Relaxed structures: Pm-3m Ca3PN(110) on F-43m GaAs(110)

3 cells of Ca3PN(110) on 4 of GaAs(110), with [1-11] along [1-10]; the film is strained by −1.8% and −1.8% in the plane and +1.0% along its normal. The learned potential PET-MAD placed the film on the substrate, for up to three pairs of terminations. DFT then relaxed up to 6 Å on each side of the interface, with the rest of the substrate held and the rest of the film rigid, and the same atoms of each slab alone.

The interface (48 As, 63 Ca, 48 Ga, 21 N and 21 P atoms), relaxed in r2SCAN+rVV10:
201
Lattice="7.9899 0 0 0 11.2994 0 0 0 60.48" pbc="T T F"
As 3.987 1.229 6.711
As 7.982 1.229 6.711
As 3.987 6.878 6.711
As 7.982 6.878 6.711
Ga 1.99 2.421 7.38
Ga 5.985 2.421 7.38
Ga 1.99 8.071 7.38
Ga 5.985 8.071 7.38
Ga 3.994 0.015 8.864
Ga 7.989 0.015 8.864
Ga 3.994 5.665 8.864
Ga 7.989 5.665 8.864
As 1.995 4.246 8.964
As 5.99 4.246 8.964
As 1.995 9.896 8.964
As 5.99 9.896 8.964
As 3.994 1.387 10.93
As 7.989 1.387 10.93
As 3.994 7.037 10.93
As 7.989 7.037 10.93
Ga 1.997 2.811 10.962
Ga 5.992 2.811 10.962
Ga 1.997 8.46 10.962
Ga 5.992 8.46 10.962
Ga 0 0 12.944
Ga 3.995 0 12.944
As 1.998 4.237 12.944
As 5.992 4.237 12.944
Ga 0 5.65 12.944
Ga 3.995 5.65 12.944
As 1.998 9.887 12.944
As 5.992 9.887 12.944
As 0 1.412 14.941
As 3.995 1.412 14.941
Ga 1.998 2.825 14.941
Ga 5.992 2.825 14.941
As 0 7.062 14.941
As 3.995 7.062 14.941
Ga 1.998 8.475 14.941
Ga 5.992 8.475 14.941
Ga 0 0 16.939
Ga 3.995 0 16.939
As 1.998 4.237 16.939
As 5.992 4.237 16.939
Ga 0 5.65 16.939
Ga 3.995 5.65 16.939
As 1.998 9.887 16.939
As 5.992 9.887 16.939
As 0 1.412 18.936
As 3.995 1.412 18.936
Ga 1.998 2.825 18.936
Ga 5.992 2.825 18.936
As 0 7.062 18.936
As 3.995 7.062 18.936
Ga 1.998 8.475 18.936
Ga 5.992 8.475 18.936
Ga 0 0 20.933
Ga 3.995 0 20.933
As 1.998 4.237 20.933
As 5.992 4.237 20.933
Ga 0 5.65 20.933
Ga 3.995 5.65 20.933
As 1.998 9.887 20.933
As 5.992 9.887 20.933
As 0 1.412 22.931
As 3.995 1.412 22.931
Ga 1.998 2.825 22.931
Ga 5.992 2.825 22.931
As 0 7.062 22.931
As 3.995 7.062 22.931
Ga 1.998 8.475 22.931
Ga 5.992 8.475 22.931
As 5.979 4.24 24.928
As 1.985 4.259 24.915
Ga 3.988 5.665 24.933
Ga 7.967 5.668 24.934
Ga 0.003 11.262 24.897
Ga 4.005 11.274 24.908
As 5.989 9.85 24.958
As 2.01 9.855 24.951
As 0.007 1.471 26.85
As 4.011 1.463 26.873
Ga 2.013 2.874 26.925
Ga 6.027 2.914 26.994
As 3.967 7.022 27.003
As 7.964 6.978 26.98
Ga 1.923 8.429 26.962
Ga 5.991 8.418 26.972
Ga 4.076 5.101 28.543
Ga 3.86 11.044 28.54
Ga 7.953 11.04 28.49
As 1.975 4.007 29.06
As 6.148 4.069 29.131
As 1.922 9.736 29.087
As 5.91 9.841 29.054
Ga 0.075 5.838 29.208
Ca 5.151 1.897 31.243
Ca 7.81 8.941 31.262
Ca 2.245 5.652 31.443
Ca 1.73 2.317 31.906
Ca 6.826 5.768 32.004
Ca 4.55 9.768 32.066
N 3.463 0.643 32.335
N 6.108 7.991 32.524
N 0.68 4.356 32.561
P 7.266 0.44 32.716
P 4.473 4.201 32.934
P 2.008 8.054 32.977
Ca 1.848 10.815 33.877
Ca 7.225 3.189 34.013
Ca 4.535 7.02 34.021
Ca 4.409 1.408 34.327
Ca 1.767 5.109 34.441
Ca 7.252 8.711 34.373
Ca 7.302 0.478 35.808
N 5.986 2.381 35.905
Ca 4.705 4.311 35.883
Ca 2.119 8.134 35.901
N 0.681 9.937 35.902
N 3.338 6.17 35.954
P 1.99 2.4 36.127
P 4.698 9.943 36.118
P 7.329 6.156 36.171
Ca 4.683 1.466 37.595
Ca 7.346 3.349 37.595
Ca 2.02 5.233 37.595
Ca 4.683 7.116 37.595
Ca 7.346 8.999 37.595
Ca 2.02 10.882 37.595
N 3.351 0.525 39.273
P 7.346 0.525 39.273
Ca 2.02 2.408 39.273
N 0.688 4.291 39.273
P 4.683 4.291 39.273
Ca 7.346 6.174 39.273
P 2.02 8.058 39.273
N 6.014 8.058 39.273
Ca 4.683 9.941 39.273
Ca 4.683 1.466 40.95
Ca 7.346 3.349 40.95
Ca 2.02 5.233 40.95
Ca 4.683 7.116 40.95
Ca 7.346 8.999 40.95
Ca 2.02 10.882 40.95
Ca 7.346 0.525 42.628
P 2.02 2.408 42.628
N 6.014 2.408 42.628
Ca 4.683 4.291 42.628
N 3.351 6.174 42.628
P 7.346 6.174 42.628
Ca 2.02 8.058 42.628
N 0.688 9.941 42.628
P 4.683 9.941 42.628
Ca 4.683 1.466 44.305
Ca 7.346 3.349 44.305
Ca 2.02 5.233 44.305
Ca 4.683 7.116 44.305
Ca 7.346 8.999 44.305
Ca 2.02 10.882 44.305
N 3.351 0.525 45.982
P 7.346 0.525 45.982
Ca 2.02 2.408 45.982
N 0.688 4.291 45.982
P 4.683 4.291 45.982
Ca 7.346 6.174 45.982
P 2.02 8.058 45.982
N 6.014 8.058 45.982
Ca 4.683 9.941 45.982
Ca 4.683 1.466 47.66
Ca 7.346 3.349 47.66
Ca 2.02 5.233 47.66
Ca 4.683 7.116 47.66
Ca 7.346 8.999 47.66
Ca 2.02 10.882 47.66
P 1.982 2.382 49.231
P 7.308 6.149 49.231
P 4.645 9.915 49.231
Ca 7.393 0.557 49.334
N 6.003 2.398 49.341
Ca 4.73 4.323 49.334
N 3.339 6.164 49.341
Ca 2.067 8.09 49.334
N 0.676 9.931 49.341
Ca 4.471 1.32 50.78
Ca 1.808 5.086 50.78
Ca 7.134 8.852 50.78
Ca 7.212 3.253 51.186
Ca 4.549 7.02 51.186
Ca 1.886 10.786 51.186
P 7.285 0.483 52.421
P 4.622 4.249 52.421
P 1.959 8.015 52.421
N 3.481 0.616 52.774
N 0.817 4.382 52.774
N 6.144 8.149 52.774
Ca 1.772 2.231 52.927
Ca 7.099 5.997 52.927
Ca 4.435 9.764 52.927
Ca 5.102 1.76 53.798
Ca 2.439 5.527 53.798
Ca 7.765 9.293 53.798

The strained slab of Pm-3m Ca3PN(110) alone (63 Ca, 21 N and 21 P atoms), relaxed in r2SCAN+rVV10:
105
Lattice="7.9899 0 0 0 11.2994 0 0 0 35.84" pbc="T T F"
Ca 5.13 1.794 6.752
Ca 2.468 5.563 6.753
Ca 7.796 9.326 6.753
Ca 1.774 2.248 7.649
Ca 7.098 6.009 7.643
Ca 4.445 9.783 7.659
N 3.497 0.64 7.752
N 0.833 4.407 7.75
N 6.163 8.17 7.751
P 7.29 0.497 8.101
P 4.627 4.263 8.102
P 1.966 8.031 8.105
Ca 7.206 3.26 9.366
Ca 4.543 7.026 9.365
Ca 1.878 10.794 9.364
Ca 4.467 1.331 9.757
Ca 1.805 5.097 9.757
Ca 7.14 8.852 9.757
Ca 7.373 0.554 11.207
N 5.99 2.401 11.187
Ca 4.713 4.323 11.21
N 3.327 6.168 11.187
Ca 2.054 8.092 11.211
N 0.664 9.934 11.187
P 1.967 2.384 11.255
P 7.294 6.149 11.258
P 4.633 9.916 11.254
Ca 4.676 1.472 12.886
Ca 7.34 3.355 12.886
Ca 2.013 5.238 12.886
Ca 4.676 7.121 12.886
Ca 7.34 9.005 12.886
Ca 2.013 10.888 12.886
N 3.345 0.53 14.563
P 7.34 0.53 14.563
Ca 2.013 2.413 14.563
N 0.681 4.296 14.563
P 4.676 4.296 14.563
Ca 7.34 6.18 14.563
P 2.013 8.063 14.563
N 6.008 8.063 14.563
Ca 4.676 9.946 14.563
Ca 4.676 1.472 16.24
Ca 7.34 3.355 16.24
Ca 2.013 5.238 16.24
Ca 4.676 7.121 16.24
Ca 7.34 9.005 16.24
Ca 2.013 10.888 16.24
Ca 7.34 0.53 17.918
P 2.013 2.413 17.918
N 6.008 2.413 17.918
Ca 4.676 4.296 17.918
N 3.345 6.18 17.918
P 7.34 6.18 17.918
Ca 2.013 8.063 17.918
N 0.681 9.946 17.918
P 4.676 9.946 17.918
Ca 4.676 1.472 19.595
Ca 7.34 3.355 19.595
Ca 2.013 5.238 19.595
Ca 4.676 7.121 19.595
Ca 7.34 9.005 19.595
Ca 2.013 10.888 19.595
N 3.345 0.53 21.273
P 7.34 0.53 21.273
Ca 2.013 2.413 21.273
N 0.681 4.296 21.273
P 4.676 4.296 21.273
Ca 7.34 6.18 21.273
P 2.013 8.063 21.273
N 6.008 8.063 21.273
Ca 4.676 9.946 21.273
Ca 4.676 1.472 22.95
Ca 7.34 3.355 22.95
Ca 2.013 5.238 22.95
Ca 4.676 7.121 22.95
Ca 7.34 9.005 22.95
Ca 2.013 10.888 22.95
P 1.975 2.388 24.521
P 7.302 6.154 24.521
P 4.638 9.921 24.521
Ca 7.387 0.562 24.625
N 5.996 2.403 24.631
Ca 4.723 4.328 24.625
N 3.333 6.17 24.631
Ca 2.06 8.095 24.625
N 0.669 9.936 24.631
Ca 4.464 1.325 26.07
Ca 1.801 5.091 26.07
Ca 7.128 8.858 26.07
Ca 7.206 3.259 26.476
Ca 4.542 7.025 26.476
Ca 1.879 10.791 26.476
P 7.279 0.488 27.711
P 4.615 4.254 27.711
P 1.952 8.021 27.711
N 3.474 0.621 28.064
N 0.811 4.388 28.064
N 6.137 8.154 28.064
Ca 1.765 2.236 28.217
Ca 7.092 6.002 28.217
Ca 4.429 9.769 28.217
Ca 5.095 1.766 29.089
Ca 2.432 5.532 29.089
Ca 7.759 9.299 29.089
